Relaxed structures from a DFT study of the etch step (*Si)2(*SiH)SiF + HF(g) → (*Si)(*SiH)SiF2 + *SiH (HF breaking the Si-Si back bond; biaxially strained by -2%) on Si(100)-(2×1), with one H on each dimer atom

They can include metastable forms, forms that only their symmetry keeps from distorting, and reference structures, such as a clean host or a free molecule. Many lattices were held, and may come from another functional. Learned potentials proposed many of the starting structures, and made any amorphous part.

A slab (2 F, 24 H and 56 Si atoms), relaxed in r2SCAN+rVV10 with the first 32 atoms held:
82
Lattice="10.6541 0 0 0 10.6541 0 0 0 25" pbc="T T F"
H 0.79 0.79 6.005
H 6.115 0.787 6
H 1.874 1.874 6.005
H 7.203 1.876 6
H 3.453 3.453 6.005
H 8.778 3.451 6
H 4.537 4.537 6.005
H 9.867 4.54 6
H 0.787 6.115 6
H 6.117 6.117 6.005
H 1.876 7.203 6
H 7.201 7.201 6.005
H 3.451 8.778 6
H 8.78 8.78 6.005
H 4.54 9.867 6
H 9.864 9.864 6.005
Si 0 0 6.928
Si 5.327 0 6.928
Si 2.663 2.663 6.928
Si 7.99 2.663 6.928
Si 0 5.327 6.928
Si 5.327 5.327 6.928
Si 2.663 7.99 6.928
Si 7.99 7.99 6.928
Si 3.995 1.332 8.287
Si 9.322 1.332 8.287
Si 1.332 3.995 8.287
Si 6.659 3.995 8.287
Si 3.995 6.659 8.287
Si 9.322 6.659 8.287
Si 1.332 9.322 8.287
Si 6.659 9.322 8.287
Si 7.969 0.022 9.665
Si 5.352 2.639 9.664
Si 10.632 2.686 9.665
Si 8.012 5.305 9.661
Si 2.641 5.351 9.664
Si 0.023 7.968 9.664
Si 5.302 8.014 9.664
Si 2.685 10.634 9.663
Si 1.33 1.33 10.967
Si 3.997 3.996 10.959
Si 6.659 6.66 10.96
Si 9.326 9.324 10.964
Si 6.659 1.329 11.118
Si 9.321 3.997 11.112
Si 1.336 6.663 11.117
Si 3.991 9.324 11.115
Si 2.671 2.662 12.302
Si 5.332 5.321 12.299
Si 7.991 7.991 12.298
Si 0.008 10.646 12.311
Si 7.998 2.66 12.528
Si 10.649 5.334 12.523
Si 2.659 8.001 12.536
Si 5.326 10.648 12.531
Si 9.393 1.261 13.799
Si 3.925 1.388 13.802
Si 1.38 3.922 13.789
Si 6.602 4.059 13.797
Si 4.077 6.611 13.788
Si 9.256 6.733 13.797
Si 6.725 9.25 13.799
Si 1.264 9.387 13.827
Si 4.863 3.127 15.041
Si 3.171 4.823 14.97
Si 7.518 5.805 15.045
Si 8.467 10.172 15.046
Si 2.183 0.482 15.066
Si 0.485 2.175 15.053
Si 5.825 7.5 15.057
Si 10.16 8.475 15.062
H 0.082 2.589 16.428
H 5.227 2.766 16.442
H 7.919 5.403 16.425
H 5.441 7.893 16.441
H 10.515 8.071 16.449
H 8.064 10.575 16.425
H 2.586 0.112 16.45
F 2.738 5.299 16.49
F 2.618 7.912 16.484
H 2.618 6.991 16.657

A slab (2 F, 24 H and 56 Si atoms), relaxed in r2SCAN+rVV10 with the first 32 atoms held:
82
Lattice="10.6541 0 0 0 10.6541 0 0 0 25" pbc="T T F"
H 0.79 0.79 6.005
H 6.115 0.787 6
H 1.874 1.874 6.005
H 7.203 1.876 6
H 3.453 3.453 6.005
H 8.778 3.451 6
H 4.537 4.537 6.005
H 9.867 4.54 6
H 0.787 6.115 6
H 6.117 6.117 6.005
H 1.876 7.203 6
H 7.201 7.201 6.005
H 3.451 8.778 6
H 8.78 8.78 6.005
H 4.54 9.867 6
H 9.864 9.864 6.005
Si 0 0 6.928
Si 5.327 0 6.928
Si 2.663 2.663 6.928
Si 7.99 2.663 6.928
Si 0 5.327 6.928
Si 5.327 5.327 6.928
Si 2.663 7.99 6.928
Si 7.99 7.99 6.928
Si 3.995 1.332 8.287
Si 9.322 1.332 8.287
Si 1.332 3.995 8.287
Si 6.659 3.995 8.287
Si 3.995 6.659 8.287
Si 9.322 6.659 8.287
Si 1.332 9.322 8.287
Si 6.659 9.322 8.287
Si 7.968 0.022 9.665
Si 5.352 2.639 9.664
Si 10.631 2.689 9.664
Si 8.01 5.306 9.663
Si 2.639 5.35 9.664
Si 0.022 7.968 9.664
Si 5.304 8.013 9.665
Si 2.686 10.633 9.662
Si 1.331 1.333 10.96
Si 3.995 3.995 10.96
Si 6.66 6.661 10.967
Si 9.32 9.32 10.965
Si 6.661 1.331 11.118
Si 9.32 4 11.114
Si 1.328 6.657 11.116
Si 3.995 9.325 11.112
Si -0.001 0.001 12.298
Si 2.67 2.659 12.299
Si 5.33 5.32 12.301
Si 7.997 7.984 12.311
Si 7.996 2.665 12.531
Si 10.644 5.333 12.534
Si 2.657 7.998 12.523
Si 5.331 10.648 12.53
Si 9.393 1.266 13.799
Si 3.931 1.389 13.798
Si 1.38 3.916 13.788
Si 6.603 4.067 13.803
Si 4.069 6.612 13.787
Si 9.257 6.728 13.825
Si 6.729 9.252 13.802
Si 1.258 9.391 13.798
Si 2.184 0.475 15.047
Si 4.864 3.129 15.042
Si 3.169 4.821 14.968
Si 8.472 10.178 15.048
Si 0.489 2.168 15.056
Si 7.509 5.809 15.067
Si 5.815 7.506 15.054
Si 10.17 8.486 15.061
H 2.585 0.074 16.426
H 0.094 2.558 16.437
H 5.224 2.764 16.442
H 7.884 5.405 16.449
H 5.4 7.907 16.429
H 10.574 8.128 16.448
H 8.072 10.581 16.427
F 2.697 5.257 16.489
F 0.082 5.376 16.539
H 1.008 5.364 16.68

A slab (2 F, 24 H and 56 Si atoms), relaxed in r2SCAN+rVV10 with the first 32 atoms held:
82
Lattice="10.6541 0 0 0 10.6541 0 0 0 25" pbc="T T F"
H 0.79 0.79 6.006
H 6.115 0.788 6
H 1.874 1.874 6.006
H 7.203 1.876 6
H 3.453 3.453 6.006
H 8.778 3.451 6
H 4.537 4.537 6.006
H 9.866 4.54 6
H 0.788 6.115 6
H 6.117 6.117 6.006
H 1.876 7.203 6
H 7.201 7.201 6.006
H 3.451 8.778 6
H 8.78 8.78 6.006
H 4.54 9.866 6
H 9.864 9.864 6.006
Si 0 0 6.928
Si 5.327 0 6.928
Si 2.663 2.663 6.928
Si 7.99 2.663 6.928
Si 0 5.327 6.928
Si 5.327 5.327 6.928
Si 2.663 7.99 6.928
Si 7.99 7.99 6.928
Si 3.995 1.332 8.287
Si 9.322 1.332 8.287
Si 1.332 3.995 8.287
Si 6.659 3.995 8.287
Si 3.995 6.659 8.287
Si 9.322 6.659 8.287
Si 1.332 9.322 8.287
Si 6.659 9.322 8.287
Si 2.67 0.012 9.657
Si 7.964 0.022 9.663
Si 5.339 2.638 9.666
Si 10.637 2.688 9.675
Si 2.637 5.346 9.666
Si 8.036 5.294 9.67
Si 0.022 7.953 9.663
Si 5.309 8.009 9.655
Si 6.671 6.648 10.948
Si 9.317 9.308 10.948
Si 1.338 1.359 11.003
Si 3.971 3.979 10.972
Si 6.653 1.334 11.114
Si 1.329 6.645 11.126
Si 4.001 9.36 11.061
Si 9.356 3.999 11.151
Si 5.328 5.31 12.266
Si 7.995 7.971 12.297
Si 10.639 10.642 12.282
Si 2.669 2.682 12.389
Si 2.655 8.06 12.445
Si 7.979 2.669 12.525
Si 5.327 10.634 12.52
Si 0.046 5.314 12.614
Si 4.085 6.686 13.65
Si 9.332 1.211 13.763
Si 3.931 1.342 13.826
Si 6.572 4.067 13.792
Si 9.242 6.712 13.817
Si 6.702 9.211 13.791
Si 1.245 9.377 13.778
Si 1.395 3.877 13.967
H 3.119 5.761 14.302
Si 10.161 8.464 15.046
Si 8.439 10.134 15.036
Si 2.148 0.438 15.059
Si 0.388 2.073 15.055
Si 4.984 2.984 15.109
Si 7.478 5.805 15.057
Si 5.765 7.483 15.054
Si 2.999 4.134 15.733
H 2.532 0.01 16.433
H 5.579 2.439 16.365
H 10.586 2.416 16.429
H 7.864 5.396 16.439
H 5.333 7.906 16.414
H 10.573 8.083 16.427
H 8.05 10.558 16.412
F 3.124 5.493 16.572
F 2.475 3.138 16.892
